Relaxed structures from a DFT study of C on O's site next to a vacancy of O in Ga2O3 (C2/m); on the O site with 3 Ga at a mean 1.91 Å and the O site with 4 Ga at a mean 2.01 Å

They can include metastable forms, forms that only their symmetry keeps from distorting, and reference structures, such as a clean host or a free molecule. Many lattices were held, and may come from another functional. Learned potentials proposed many of the starting structures, and made any amorphous part.

A supercell with the defect (1 C, 68 Ga and 100 O atoms, charge +1, net moment 1 μB), relaxed in HSE06:
169
Lattice="-3.3507 -4.5598 -11.2842 -1.3888 -12.1593 5.641 -10.8679 6.0797 -5.6454" pbc="T T T"
Ga -13.428 1.49 -15.243
O -13.086 -4.564 -13.479
O -13.07 -1.51 -13.474
O -13.02 1.524 -13.468
Ga -10.223 0.043 -12.973
Ga -10.153 -3.039 -12.935
O -9.237 -4.607 -12.66
O -9.249 -1.464 -12.666
Ga -13.424 -6.092 -12.34
Ga -13.414 -3.034 -12.336
Ga -13.429 0.021 -12.334
O -11.536 -6.098 -11.667
O -11.542 0.028 -11.657
O -5.317 -4.532 -11.557
O -11.525 -3.038 -11.647
O -7.415 -6.033 -10.956
O -13.545 -7.584 -10.931
O -13.568 -4.53 -10.891
O -13.569 -1.539 -10.893
Ga -11.669 -10.628 -10.26
Ga -11.695 -4.623 -10.321
Ga -11.694 -1.446 -10.32
Ga -11.654 -7.602 -10.245
Ga -5.518 -6.054 -10.236
Ga -5.306 -3.037 -10.202
Ga -11.666 1.533 -10.235
O -9.769 -4.579 -10.007
O -9.767 -1.49 -10.007
O -9.742 -7.558 -9.926
O -3.609 -6.071 -9.879
O -9.744 1.493 -9.92
Ga -8.778 -9.09 -9.634
Ga -8.735 -6.038 -9.635
Ga -8.739 -0.026 -9.629
O -12.045 -12.136 -9.106
O -12.022 -9.105 -9.09
O -5.897 -7.568 -9.087
O -12.032 -6.076 -9.09
O -5.897 -4.501 -9.096
Ga -9.641 -3.034 -9.091
O -5.906 -1.575 -9.096
O -12.023 0.004 -9.086
O -11.998 3.035 -9.075
O -11.682 -3.034 -9.04
O -8.303 -12.026 -7.902
O -8.319 -9.068 -7.862
O -8.326 -6.038 -7.852
O -8.411 -3.035 -7.792
O -8.33 -0.023 -7.845
Ga -5.429 -13.683 -7.266
Ga -5.441 -10.622 -7.294
Ga -11.572 -9.097 -7.311
Ga -5.448 -7.583 -7.309
Ga -11.591 -6.071 -7.31
Ga -5.447 -4.539 -7.31
Ga -5.444 -1.527 -7.312
Ga -11.572 0.003 -7.312
Ga -11.552 3.036 -7.301
Ga -11.642 -3.034 -7.158
O -4.46 -12.147 -6.998
O -10.586 -10.618 -7.03
O -4.457 -9.1 -7.007
O -10.583 -7.576 -7.024
O -4.461 -6.06 -7.02
O -10.59 -4.541 -7.036
O -4.433 -3.034 -7.03
O -10.582 -1.532 -7.032
O -10.573 1.51 -7.011
O -10.567 4.553 -7.001
Ga -8.691 -13.505 -6.811
Ga -8.673 -10.564 -6.705
Ga -8.671 -7.566 -6.705
Ga -2.524 -3.031 -6.678
Ga -8.663 1.516 -6.696
Ga -8.665 -4.567 -6.624
Ga -8.656 -1.502 -6.62
O -6.782 -10.636 -6.002
O -12.893 -9.115 -5.995
O -6.787 -7.586 -6.011
O -12.9 -6.064 -5.981
O -6.778 -4.552 -6.006
O -6.774 -1.538 -6.009
O -6.787 1.503 -6.009
O -6.717 -13.706 -5.912
O -8.814 -12.201 -5.318
O -8.838 -9.118 -5.291
O -8.841 -6.072 -5.28
O -2.704 -4.555 -5.276
O -2.694 -1.522 -5.277
O -8.835 -0.012 -5.266
O -8.825 3.031 -5.28
O -8.842 -3.049 -5.242
Ga -6.921 -12.183 -4.593
Ga -6.953 -9.135 -4.597
Ga -13.065 -7.6 -4.586
Ga -6.937 -6.096 -4.594
Ga -6.94 -3.056 -4.586
Ga -6.93 0.003 -4.579
Ga -6.939 3.037 -4.594
O -5.046 -9.128 -4.264
O -11.155 -7.605 -4.27
O -5.03 -6.096 -4.272
O -11.177 -4.56 -4.275
O -5.036 -3.065 -4.286
O -11.171 -1.525 -4.274
O -5.03 -0.011 -4.299
O -11.153 1.524 -4.262
O -4.879 -15.193 -4.213
O -5.007 -12.168 -4.239
Ga -4.053 -10.635 -3.954
Ga -10.176 -9.131 -3.985
Ga -4.059 -7.613 -3.964
Ga -10.184 -6.08 -3.98
Ga -4.04 -4.575 -3.985
Ga -10.188 -3.045 -3.961
Ga -4.06 -1.537 -4.02
Ga -10.181 -0.005 -3.973
Ga -10.153 3.035 -3.973
Ga -3.946 -13.641 -3.941
O -7.294 -1.537 -3.451
O -7.302 -10.671 -3.445
O -7.296 -7.616 -3.448
O -7.279 -4.583 -3.438
O -7.279 1.52 -3.429
O -3.555 -1.65 -2.256
O -3.529 -13.658 -2.17
O -3.541 -10.626 -2.193
O -9.71 -9.129 -2.213
O -3.545 -7.648 -2.204
O -9.71 -6.081 -2.214
O -3.572 -4.613 -2.215
O -9.718 -3.043 -2.202
C -3.648 1.524 -2.005
Ga -6.842 -10.661 -1.664
Ga -6.836 -7.617 -1.677
Ga -6.808 -4.59 -1.669
Ga -6.851 -1.56 -1.682
O -5.833 -12.171 -1.404
O -5.85 -9.139 -1.4
O -5.822 -6.113 -1.388
O -11.949 -4.558 -1.359
O -5.832 -3.063 -1.381
Ga -3.935 -0.17 -1.167
Ga -10.041 -7.608 -1.058
Ga -3.91 -6.118 -1.053
Ga -10.039 -4.565 -1.05
Ga -3.916 -3.114 -1.06
Ga -3.926 -12.149 -1.021
Ga -3.969 -9.138 -1.016
O -8.161 -7.604 -0.378
O -2.032 -6.09 -0.358
O -8.15 -4.557 -0.374
O -2.027 -3.04 -0.36
O -2.089 -9.117 -0.289
O -10.192 -6.082 0.342
O -4.111 -10.646 0.37
O -4.099 -7.595 0.361
O -4.082 -4.556 0.358
Ga -2.191 -4.544 1.047
Ga -2.237 -10.65 1.1
Ga -2.226 -7.586 1.096
O -6.425 -9.109 1.339
O -6.423 -6.042 1.347
Ga -5.466 -7.578 1.622
Ga -5.419 -10.639 1.739
O -2.549 -12.171 2.242
O -2.538 -6.054 2.214
O -2.56 -9.114 2.25
Ga -2.064 -12.159 4.012
